Relaxed structures from a DFT study of an O vacancy near the interface of orthorhombic HfO2(100) on amorphous SiO2

They can include metastable forms and reference structures, such as a clean host or a free molecule. Learned potentials proposed many of the starting structures, and made any amorphous part.

A reaction's end (HHf50O173Si37, charge +1), relaxed in r2SCAN:
261
Lattice="11.2608 0 0 0.0512 11.2991 0 0 0 25.829" pbc="T T T"
O 9.63 7.985 0.002
O 11.15 10.236 0.026
O 6.693 1.086 0.137
O 2.859 6.02 0.164
O 4.922 7.649 0.213
O 9.258 1.913 0.305
O 0.323 6.766 0.327
O 7.223 8.847 0.27
O 4.838 4.137 0.427
O 2.437 10.92 0.384
Hf 2.4 1.844 0.934
Hf 9.065 4.119 0.944
Hf 1.077 4.955 0.931
Hf 3.532 9.29 1.066
Hf 11.24 8.585 1.175
Hf 6.793 10.695 1.243
Hf 4.608 5.878 1.275
Hf 10.419 0.616 1.426
Hf 5.871 2.791 1.35
Hf 8.187 7.385 1.398
O 8.745 10.702 1.748
O 4.216 1.592 1.785
O 10.857 3.689 1.837
O 6.545 6.181 1.869
O 1.841 8.423 1.888
O 0.942 1.093 2.448
O 7.667 3.322 2.418
O 2.014 3.398 2.43
O 5.317 10.057 2.401
O 9.886 7.906 2.548
O 8.853 5.589 2.573
O 4.145 7.887 2.643
O 6.462 1.017 2.719
O 3.224 5.571 2.663
O 10.992 10.194 2.668
O 0.719 6.105 2.949
O 5.289 3.976 3.046
O 7.474 8.616 3.007
O 3.014 10.672 3.033
O 9.761 1.615 3.119
Hf 4.59 0.513 3.593
Hf 0.26 2.841 3.597
Hf 7.024 5.096 3.631
Hf 2.407 7.299 3.597
Hf 9.23 9.664 3.696
Hf 7.914 1.812 4.005
Hf 3.414 4.056 4.002
Hf 10.262 6.281 4
Hf 5.623 8.56 3.954
Hf 1.256 10.838 3.968
O 3.473 1.954 4.466
O 10.293 4.218 4.518
O 5.789 6.495 4.478
O 1.237 8.745 4.502
O 8.05 11.052 4.529
O 0.501 1.287 5.02
O 9.519 8.079 5.043
O 5.033 10.32 5.03
O 7.263 3.559 5.053
O 2.726 5.805 5.108
O 1.661 3.535 5.213
O 8.423 5.809 5.199
O 3.913 8.053 5.249
O 10.658 10.342 5.245
O 6.135 1.299 5.302
O 4.638 4.244 5.726
O 0.154 6.507 5.73
O 6.9 8.79 5.7
O 2.437 11.036 5.733
O 9.112 2.019 5.763
Hf 0.062 8.6 6.24
Hf 2.292 1.792 6.258
Hf 9.063 4.075 6.268
Hf 4.546 6.32 6.253
Hf 6.81 10.859 6.258
Hf 10.318 0.632 6.583
Hf 5.829 2.871 6.643
Hf 1.349 5.11 6.631
Hf 8.077 7.396 6.569
Hf 3.63 9.638 6.604
O 6.39 6.199 7.105
O 1.897 8.521 7.137
O 4.102 1.731 7.202
O 10.885 3.95 7.17
O 8.626 10.788 7.156
O 0.823 1.131 7.588
O 9.848 7.933 7.63
O 7.603 3.43 7.703
O 3.135 5.635 7.671
O 5.395 10.202 7.679
O 8.751 5.663 7.822
O 10.987 10.166 7.797
O 6.492 1.153 7.939
O 1.976 3.371 7.913
O 4.252 7.943 7.856
O 0.756 6.238 8.338
O 7.484 8.514 8.346
O 9.733 1.734 8.429
O 5.237 3.942 8.422
O 3.064 10.772 8.378
Hf 2.481 7.387 8.847
Hf 9.163 9.705 8.833
Hf 4.719 0.633 8.941
Hf 0.176 2.877 8.923
Hf 6.918 5.207 8.88
Hf 1.209 10.797 9.104
Hf 10.17 6.407 9.162
Hf 7.889 1.924 9.307
Hf 3.411 4.014 9.314
Hf 5.666 8.675 9.282
O 5.664 6.591 9.672
O 1.215 8.735 9.671
O 10.309 4.359 9.847
O 8.194 11.206 9.927
O 3.504 1.932 9.98
O 0.609 1.216 10.102
O 2.718 5.794 10.219
O 9.579 8.15 10.226
O 5.039 10.421 10.324
O 10.635 10.355 10.312
O 7.267 3.706 10.381
O 8.382 5.962 10.374
O 3.813 8.162 10.547
O 6.146 1.446 10.578
O 1.591 3.505 10.599
O 4.625 4.284 11.037
O 0.084 6.614 11.007
O 6.957 8.928 10.95
O 9.095 2.199 11.132
O 2.187 10.785 11.095
Hf 4.446 6.367 11.41
Hf 0.086 8.704 11.371
Hf 2.154 1.543 11.487
Hf 8.992 4.263 11.477
Hf 9.967 0.436 11.646
Hf 6.751 10.938 11.629
Hf 1.205 5.222 11.801
Hf 8.196 7.534 11.823
Hf 5.896 3.037 12.06
O 6.36 6.326 12.132
H 1.853 8.34 12.18
Hf 3.487 9.588 12.175
O 10.802 3.966 12.497
O 0.274 1.463 12.615
O 8.474 11.03 12.562
O 2.956 5.847 12.765
O 9.873 8.158 12.835
O 3.495 0.871 12.875
O 11.003 10.263 12.873
O 8.759 5.785 12.957
O 6.111 1.255 13.083
O 4.604 7.724 13.11
O 5.244 10.324 13.086
O 1.894 3.24 13.223
O 7.45 3.784 13.187
Si 0.271 2.86 13.408
O 4.513 3.348 13.532
Si 6.077 7.195 13.547
O 7.279 8.227 13.532
O 0.78 5.841 13.732
Si 4.827 0.497 13.75
Si 10.331 9.244 13.976
O 2.698 9.757 13.992
Si 7.798 5.128 14.12
Si 2.262 6.084 14.284
Si 3.153 3.456 14.351
O 6.451 5.969 14.588
O 0.355 8.643 14.732
O 11.001 2.695 14.871
O 2.886 4.846 15.115
O 2.576 7.398 15.136
Si 1.92 8.881 15.089
O 9.226 9.601 15.094
O 4.766 0.668 15.368
O 2.833 2.295 15.433
O 8.691 4.959 15.446
O 0.394 0.294 15.936
Si 11.025 1.753 16.189
Si 4.087 1.813 16.339
O 9.51 7.336 16.38
O 5.006 3.161 16.482
O 9.473 1.539 16.585
Si 9.231 8.926 16.591
O 1.875 9.535 16.58
Si 9.4 5.753 16.683
O 10.794 4.994 17.016
Si 0.637 10.447 17.094
O 7.455 3.087 17.227
O 0.551 2.603 17.315
O 10.504 9.622 17.341
O 7.815 9.147 17.397
Si 6.003 3.601 17.687
O 3.67 1.377 17.844
Si 8.634 2.175 17.812
Si 11.041 3.797 18.1
O 6.072 5.174 18.09
O 8.613 5.57 18.064
O 1.004 11.235 18.459
O 7.96 0.983 18.656
O 9.671 3.101 18.658
Si 7.086 8.912 18.863
O 5.536 2.771 18.99
Si 7.316 5.809 18.961
O 5.469 9.062 19.145
Si 4.247 1.854 19.308
O 0.661 4.311 19.322
O 7.307 7.377 19.263
O 1.264 6.891 19.662
O 10.021 0.011 19.892
Si 8.435 0.104 19.924
O 7.813 9.939 19.88
Si 0.353 10.929 19.912
O 4.731 0.553 20.107
O 0.51 9.348 20.087
O 3.279 2.66 20.35
Si 1.154 5.426 20.349
O 7.452 5.055 20.375
O 3.071 8.732 20.359
Si 1.542 8.222 20.55
Si 4.681 8.783 20.561
O 2.624 5.098 20.901
O 0.991 0.46 21.098
O 5.076 4.348 21.163
O 8.035 0.888 21.256
O 5.173 7.426 21.306
Si 3.564 3.902 21.393
O 0.171 5.509 21.639
Si 4.698 0.181 21.687
Si 6.576 4.614 21.656
O 5.063 9.908 21.67
O 1.101 7.913 22.085
O 7.23 3.264 22.23
O 3.27 0.449 22.336
Si 7.258 1.669 22.398
Si 1.696 0.67 22.52
O 5.768 1.06 22.519
O 6.482 5.765 22.798
Si 0.448 6.604 22.806
Si 5.447 7.015 22.852
O 3.386 3.671 22.997
O 1.397 2.145 23.124
O 4.067 6.687 23.619
O 1.239 10.892 23.636
O 10.347 6.767 23.656
O 6.158 8.211 23.716
O 8.098 1.415 23.765
O 1.595 6.179 23.852
Si 2.52 2.852 24.098
Si 2.804 6.945 24.631
O 3.317 1.74 24.942
O 2.628 8.474 25.138
Si 10.131 6.436 25.241
Si 5.856 8.678 25.214
Si 1.139 11.074 25.221
Si 7.895 1.929 25.252
O 1.874 3.579 25.463
O 10.623 4.781 25.494
O 7.4 3.428 25.614
O 5.184 10.104 25.604
O 0.581 1.242 25.75
O 8.586 5.891 25.797

A reaction's end (HHf50O173Si37, charge +1), relaxed in r2SCAN:
261
Lattice="11.2608 0 0 0.0512 11.2991 0 0 0 25.829" pbc="T T T"
O 11.146 10.237 0.026
O 6.695 1.085 0.135
O 2.858 6.022 0.153
O 4.921 7.653 0.206
O 9.261 1.91 0.295
O 0.326 6.766 0.315
O 7.225 8.848 0.265
O 4.841 4.138 0.421
O 2.436 10.921 0.38
Hf 2.401 1.844 0.933
Hf 9.067 4.116 0.939
Hf 1.078 4.958 0.934
Hf 3.534 9.293 1.064
Hf 11.243 8.582 1.168
Hf 6.797 10.694 1.241
Hf 5.872 2.791 1.346
Hf 4.608 5.881 1.265
Hf 10.42 0.617 1.424
Hf 8.189 7.383 1.391
O 8.748 10.704 1.744
O 4.219 1.59 1.779
O 10.86 3.686 1.833
O 6.546 6.181 1.862
O 1.843 8.421 1.88
O 0.945 1.091 2.443
O 7.67 3.319 2.412
O 2.017 3.394 2.429
O 5.318 10.054 2.393
O 9.889 7.903 2.539
O 8.856 5.587 2.565
O 4.149 7.883 2.633
O 6.464 1.014 2.718
O 3.225 5.567 2.652
O 10.994 10.192 2.664
O 0.722 6.103 2.937
O 5.294 3.973 3.041
O 7.478 8.619 2.997
O 3.016 10.67 3.022
O 9.764 1.616 3.115
Hf 4.592 0.509 3.588
Hf 0.263 2.839 3.595
Hf 7.028 5.094 3.625
Hf 2.413 7.296 3.591
Hf 9.234 9.662 3.69
Hf 5.628 8.558 3.945
Hf 7.917 1.811 4.002
Hf 3.42 4.054 3.997
Hf 10.266 6.279 3.992
Hf 1.258 10.837 3.962
O 3.48 1.952 4.461
O 10.299 4.218 4.512
O 5.794 6.493 4.468
O 1.242 8.744 4.49
O 8.062 11.052 4.524
O 0.505 1.285 5.012
O 7.269 3.558 5.047
O 9.527 8.076 5.032
O 5.04 10.316 5.017
O 2.734 5.801 5.098
O 1.667 3.532 5.21
O 8.43 5.808 5.19
O 3.917 8.05 5.234
O 10.664 10.341 5.243
O 6.147 1.294 5.306
O 4.648 4.24 5.72
O 0.164 6.506 5.718
O 6.91 8.788 5.685
O 2.444 11.036 5.721
O 9.118 2.021 5.758
Hf 4.555 6.318 6.245
Hf 0.068 8.599 6.232
Hf 2.294 1.789 6.253
Hf 9.068 4.076 6.264
Hf 6.828 10.851 6.256
Hf 10.317 0.631 6.582
Hf 5.838 2.868 6.638
Hf 1.353 5.108 6.623
Hf 8.09 7.398 6.561
Hf 3.636 9.636 6.589
O 6.4 6.198 7.095
O 1.903 8.517 7.122
O 4.106 1.733 7.198
O 10.891 3.95 7.161
O 8.634 10.791 7.163
O 0.823 1.131 7.576
O 9.864 7.932 7.615
O 7.613 3.425 7.698
O 3.14 5.629 7.659
O 5.398 10.2 7.656
O 8.76 5.666 7.816
O 4.259 7.936 7.832
O 10.993 10.169 7.8
O 6.501 1.149 7.949
O 1.981 3.368 7.912
O 0.762 6.236 8.332
O 7.5 8.525 8.321
O 9.74 1.739 8.431
O 5.246 3.94 8.414
O 3.067 10.774 8.366
Hf 2.478 7.383 8.826
Hf 4.724 0.631 8.929
Hf 0.175 2.887 8.92
Hf 6.934 5.197 8.87
Hf 9.198 9.701 8.858
Hf 1.209 10.806 9.098
Hf 10.172 6.426 9.164
Hf 5.695 8.666 9.24
Hf 7.899 1.912 9.319
Hf 3.421 4.011 9.299
O 5.679 6.583 9.653
O 1.23 8.744 9.653
O 10.315 4.365 9.845
O 3.531 1.938 9.991
O 8.239 11.205 9.96
O 0.633 1.231 10.086
O 2.737 5.79 10.207
O 9.554 8.145 10.194
O 5.049 10.406 10.285
O 7.277 3.695 10.379
O 8.386 5.952 10.369
O 10.683 10.341 10.356
O 3.842 8.145 10.482
O 6.161 1.425 10.592
O 1.605 3.523 10.602
O 6.951 8.925 10.93
O 4.646 4.279 11.028
O 0.084 6.636 11.004
O 9.111 2.2 11.147
O 2.217 10.805 11.084
Hf 4.46 6.352 11.389
Hf 0.239 8.698 11.443
Hf 2.152 1.577 11.474
Hf 9.004 4.266 11.474
Hf 9.941 0.411 11.66
Hf 6.711 10.912 11.651
Hf 1.237 5.267 11.796
Hf 8.221 7.546 11.79
Hf 3.445 9.478 12.009
Hf 5.9 3.036 12.065
O 6.368 6.344 12.114
O 10.815 4.009 12.499
O 0.276 1.487 12.589
O 8.44 11.023 12.582
O 3.029 5.772 12.782
O 9.887 8.188 12.81
O 3.374 0.917 12.993
O 8.761 5.804 12.953
O 11.009 10.308 12.955
O 6.046 1.245 13.082
O 4.595 7.74 13.08
O 5.128 10.33 13.075
O 1.89 3.276 13.236
O 7.444 3.8 13.192
Si 0.273 2.882 13.387
O 4.518 3.366 13.539
Si 6.081 7.229 13.514
O 7.275 8.269 13.491
O 0.822 5.903 13.722
Si 4.76 0.498 13.751
Si 10.281 9.257 13.977
Si 7.789 5.156 14.111
O 2.59 9.886 14.163
H 2.256 10.797 14.206
Si 2.312 6.105 14.258
Si 3.156 3.487 14.356
O 6.45 6.014 14.571
O 10.993 2.684 14.846
O 0.275 8.616 14.785
O 2.898 4.878 15.137
O 2.616 7.453 15.096
O 9.168 9.598 15.091
Si 1.806 8.831 15.196
O 4.721 0.655 15.38
O 8.668 4.982 15.449
O 2.83 2.334 15.452
O 0.426 0.288 15.931
Si 11.044 1.759 16.169
Si 4.08 1.823 16.348
O 9.475 7.351 16.412
O 5.028 3.148 16.488
O 9.501 1.519 16.58
Si 9.16 8.937 16.591
Si 9.382 5.761 16.692
O 1.767 9.476 16.681
O 10.784 5.006 17.004
Si 0.552 10.465 17.136
O 7.476 3.066 17.234
O 0.569 2.625 17.28
O 7.739 9.151 17.379
O 10.404 9.676 17.354
Si 6.024 3.577 17.695
Si 8.662 2.155 17.808
O 3.66 1.387 17.854
Si 11.052 3.806 18.08
O 6.081 5.15 18.098
O 8.618 5.556 18.083
O 0.846 0.001 18.471
O 8.001 0.951 18.641
O 9.698 3.085 18.648
Si 7.041 8.905 18.857
O 5.554 2.746 18.997
Si 7.314 5.799 18.97
O 5.431 9.056 19.147
O 7.282 7.371 19.245
Si 4.249 1.852 19.318
O 0.674 4.319 19.302
O 1.268 6.893 19.655
Si 8.402 0.084 19.941
O 7.776 9.924 19.873
Si 0.321 10.936 19.945
O 0.529 9.355 20.042
O 10.034 11.265 20.014
O 4.719 0.547 20.118
Si 1.156 5.427 20.341
O 3.285 2.666 20.355
O 7.457 5.061 20.391
O 3.063 8.733 20.389
Si 1.533 8.224 20.547
Si 4.672 8.783 20.579
O 2.624 5.102 20.9
O 0.989 0.468 21.106
O 7.949 0.891 21.236
O 5.077 4.36 21.16
O 5.177 7.425 21.31
Si 3.566 3.91 21.396
O 0.168 5.509 21.626
Si 4.687 0.18 21.701
Si 6.573 4.621 21.667
O 5.067 9.909 21.68
O 1.056 7.928 22.072
O 7.215 3.268 22.246
O 3.256 0.434 22.343
Si 7.225 1.674 22.41
Si 1.688 0.675 22.532
O 5.732 1.076 22.546
O 6.48 5.768 22.811
Si 0.435 6.604 22.796
Si 5.448 7.019 22.858
O 3.388 3.678 22.998
O 1.398 2.153 23.126
O 4.064 6.693 23.616
O 10.335 6.754 23.648
O 1.223 10.895 23.638
O 6.16 8.217 23.713
O 8.09 1.406 23.758
O 1.593 6.193 23.832
Si 2.523 2.857 24.101
Si 2.798 6.952 24.626
O 3.319 1.742 24.939
O 2.624 8.481 25.132
Si 7.896 1.926 25.247
Si 10.131 6.431 25.237
Si 5.857 8.684 25.211
Si 1.135 11.075 25.223
O 1.878 3.581 25.465
O 10.626 4.779 25.492
O 7.402 3.426 25.606
O 5.185 10.108 25.599
O 0.581 1.245 25.748
O 8.586 5.887 25.792
O 9.632 7.982 25.823

A reaction's end (HHf50O173Si37, charge +1), relaxed in HSE06:
261
Lattice="11.2608 0 0 0.0512 11.2991 0 0 0 25.829" pbc="T T T"
O 9.639 7.974 0.01
O 11.163 10.225 0.036
O 6.709 1.08 0.15
O 2.868 6.011 0.159
O 4.933 7.646 0.217
O 9.267 1.913 0.301
O 0.331 6.763 0.327
O 7.233 8.845 0.267
O 4.86 4.143 0.431
O 2.444 10.917 0.385
Hf 2.399 1.834 0.936
Hf 9.072 4.117 0.948
Hf 1.084 4.955 0.937
Hf 3.541 9.284 1.068
Hf 11.245 8.574 1.184
Hf 4.614 5.876 1.279
Hf 6.799 10.685 1.252
Hf 10.421 0.608 1.426
Hf 5.879 2.791 1.354
Hf 8.19 7.38 1.399
O 4.218 1.604 1.792
O 10.862 3.706 1.849
O 8.75 10.706 1.756
O 6.547 6.188 1.881
O 1.847 8.432 1.896
O 0.937 1.094 2.449
O 7.667 3.326 2.424
O 2.012 3.393 2.433
O 5.314 10.06 2.407
O 8.85 5.593 2.578
O 4.148 7.886 2.644
O 9.881 7.907 2.553
O 6.462 1.018 2.723
O 3.217 5.57 2.658
O 10.991 10.191 2.671
O 0.72 6.125 2.949
O 5.292 3.991 3.041
O 7.474 8.635 2.995
O 3.015 10.688 3.034
O 9.765 1.622 3.114
Hf 4.589 0.513 3.592
Hf 0.258 2.838 3.599
Hf 7.025 5.095 3.635
Hf 2.408 7.297 3.597
Hf 9.23 9.662 3.698
Hf 7.918 1.811 4.008
Hf 3.417 4.056 4
Hf 10.262 6.28 4.003
Hf 5.626 8.559 3.957
Hf 1.257 10.836 3.97
O 3.487 1.963 4.475
O 10.305 4.226 4.526
O 5.802 6.504 4.485
O 1.25 8.752 4.509
O 8.064 11.059 4.536
O 0.511 1.285 5.02
O 9.527 8.077 5.046
O 5.043 10.322 5.031
O 7.274 3.559 5.054
O 2.737 5.804 5.106
O 1.669 3.535 5.213
O 8.432 5.808 5.203
O 10.666 10.341 5.246
O 6.151 1.3 5.309
O 3.925 8.054 5.252
O 4.65 4.252 5.721
O 0.167 6.515 5.725
O 6.915 8.798 5.691
O 2.449 11.044 5.728
O 9.126 2.027 5.757
Hf 0.066 8.598 6.241
Hf 2.296 1.791 6.256
Hf 9.068 4.074 6.269
Hf 4.55 6.318 6.253
Hf 6.816 10.856 6.258
Hf 10.32 0.631 6.584
Hf 5.83 2.872 6.644
Hf 1.352 5.111 6.63
Hf 8.079 7.397 6.571
Hf 3.632 9.639 6.604
O 6.393 6.212 7.111
O 1.9 8.537 7.145
O 4.105 1.746 7.208
O 10.889 3.965 7.176
O 8.63 10.8 7.167
O 0.821 1.137 7.584
O 9.848 7.938 7.632
O 7.602 3.436 7.703
O 3.132 5.645 7.667
O 5.395 10.208 7.676
O 8.749 5.669 7.824
O 10.987 10.171 7.795
O 6.49 1.16 7.944
O 1.977 3.379 7.913
O 4.249 7.952 7.858
O 0.759 6.249 8.331
O 7.488 8.529 8.338
O 9.737 1.748 8.423
O 5.24 3.956 8.416
O 3.068 10.786 8.37
Hf 2.48 7.389 8.846
Hf 9.17 9.704 8.833
Hf 4.719 0.635 8.938
Hf 0.179 2.877 8.919
Hf 6.918 5.208 8.879
Hf 1.213 10.794 9.103
Hf 10.175 6.402 9.163
Hf 7.894 1.925 9.306
Hf 3.415 4.014 9.314
Hf 5.669 8.678 9.279
O 5.672 6.601 9.675
O 1.22 8.74 9.675
O 10.32 4.364 9.853
O 8.222 11.217 9.943
O 3.518 1.941 9.989
O 0.623 1.217 10.091
O 2.726 5.796 10.217
O 9.584 8.147 10.225
O 5.056 10.425 10.316
O 10.644 10.354 10.31
O 7.275 3.707 10.377
O 8.39 5.959 10.373
O 3.821 8.168 10.548
O 6.159 1.447 10.577
O 1.602 3.506 10.598
O 6.971 8.939 10.941
O 4.637 4.295 11.031
O 0.093 6.616 11.002
O 9.1 2.206 11.124
O 2.199 10.79 11.086
Hf 4.448 6.374 11.407
Hf 0.082 8.701 11.37
Hf 2.152 1.541 11.483
Hf 8.995 4.263 11.476
Hf 9.951 0.433 11.639
Hf 6.75 10.941 11.631
Hf 1.208 5.219 11.8
Hf 8.192 7.534 11.817
Hf 5.894 3.038 12.053
O 6.363 6.336 12.129
H 1.856 8.34 12.176
Hf 3.483 9.591 12.179
O 10.805 3.965 12.498
O 0.27 1.465 12.597
O 8.465 11.051 12.571
O 2.957 5.85 12.76
O 9.867 8.159 12.83
O 3.483 0.858 12.879
O 10.985 10.261 12.868
O 8.756 5.786 12.954
O 6.097 1.259 13.076
O 4.606 7.724 13.107
O 5.239 10.331 13.082
O 1.887 3.233 13.227
O 7.443 3.794 13.18
Si 0.267 2.852 13.403
O 4.5 3.339 13.515
Si 6.078 7.202 13.542
O 7.276 8.232 13.522
Si 4.819 0.501 13.747
O 0.789 5.834 13.726
Si 10.322 9.241 13.972
O 2.693 9.743 13.992
Si 7.79 5.137 14.113
Si 3.152 3.454 14.347
Si 2.265 6.081 14.278
O 6.446 5.978 14.579
O 0.349 8.643 14.721
O 10.986 2.671 14.858
O 2.894 4.845 15.105
O 2.564 7.393 15.137
Si 1.91 8.875 15.088
O 9.221 9.589 15.094
O 4.765 0.67 15.364
O 2.839 2.299 15.432
O 8.674 4.971 15.444
O 0.377 0.293 15.949
Si 11.008 1.751 16.189
Si 4.089 1.813 16.336
O 9.499 7.334 16.39
O 5.009 3.157 16.479
O 9.459 1.542 16.586
Si 9.223 8.922 16.593
O 1.859 9.532 16.576
Si 9.384 5.754 16.686
O 10.774 4.994 17.017
Si 0.625 10.443 17.097
O 7.445 3.078 17.239
O 0.532 2.611 17.304
O 10.495 9.616 17.338
O 7.81 9.146 17.399
Si 5.995 3.598 17.688
O 3.671 1.377 17.837
Si 8.628 2.171 17.819
Si 11.025 3.799 18.097
O 6.063 5.17 18.088
O 8.597 5.567 18.063
O 0.988 11.227 18.463
O 7.97 0.98 18.671
O 9.662 3.099 18.657
Si 7.079 8.91 18.863
O 5.521 2.775 18.988
Si 7.302 5.807 18.96
O 5.464 9.058 19.148
Si 4.237 1.854 19.303
O 0.641 4.309 19.321
O 7.296 7.374 19.255
O 1.253 6.878 19.659
Si 8.434 0.094 19.935
O 7.803 9.936 19.879
Si 0.348 10.913 19.918
O 10.068 11.285 19.908
O 4.718 0.556 20.104
O 0.514 9.334 20.076
O 3.271 2.658 20.341
Si 1.144 5.417 20.348
O 7.43 5.056 20.374
O 3.068 8.703 20.351
Si 1.537 8.206 20.543
Si 4.673 8.776 20.56
O 2.617 5.086 20.886
O 0.983 0.436 21.109
O 5.063 4.334 21.186
O 8.042 0.875 21.268
O 5.175 7.431 21.314
Si 3.549 3.893 21.391
O 0.176 5.502 21.647
Si 4.686 0.183 21.681
Si 6.566 4.609 21.659
O 5.035 9.909 21.663
O 1.088 7.908 22.074
O 7.225 3.256 22.219
O 3.264 0.462 22.333
Si 7.255 1.663 22.398
Si 1.688 0.657 22.528
O 5.769 1.049 22.506
O 6.481 5.763 22.796
Si 0.45 6.602 22.807
Si 5.452 7.016 22.856
O 3.345 3.659 22.988
O 1.373 2.124 23.135
O 4.077 6.69 23.627
O 1.249 10.876 23.645
O 10.353 6.758 23.662
O 6.163 8.21 23.719
O 8.088 1.417 23.768
O 1.604 6.198 23.848
Si 2.497 2.84 24.099
Si 2.815 6.945 24.636
O 3.304 1.739 24.941
O 2.645 8.469 25.149
Si 10.14 6.43 25.248
Si 5.865 8.674 25.217
Si 1.146 11.064 25.227
Si 7.901 1.926 25.258
O 1.865 3.568 25.469
O 10.629 4.783 25.504
O 7.408 3.421 25.624
O 5.196 10.096 25.615
O 0.583 1.227 25.755
O 8.597 5.888 25.806
